Relaxed crystal structures

TiSiO4 (P63mc), relaxed in r2SCAN:
{"group": "P6_3mc", "cell": {"a": 5.582, "c": 9.098}, "sites": [["Ti", "2b", "1/3", "2/3", 0], ["Si", "2b", "1/3", "2/3", 0.3754], ["O", "2b", "1/3", "2/3", 0.1976], ["O", "6c", 0.5089, 0.4911, 0.9346]]}

TiSiO4 (F-43m), relaxed in LDA:
{"group": "F-43m", "cell": {"a": 7.842}, "sites": [["Ti", "4a", 0, 0, 0], ["Si", "4c", 0.25, 0.25, 0.25], ["O", "16e", 0.1312, 0.1312, 0.1312]]}
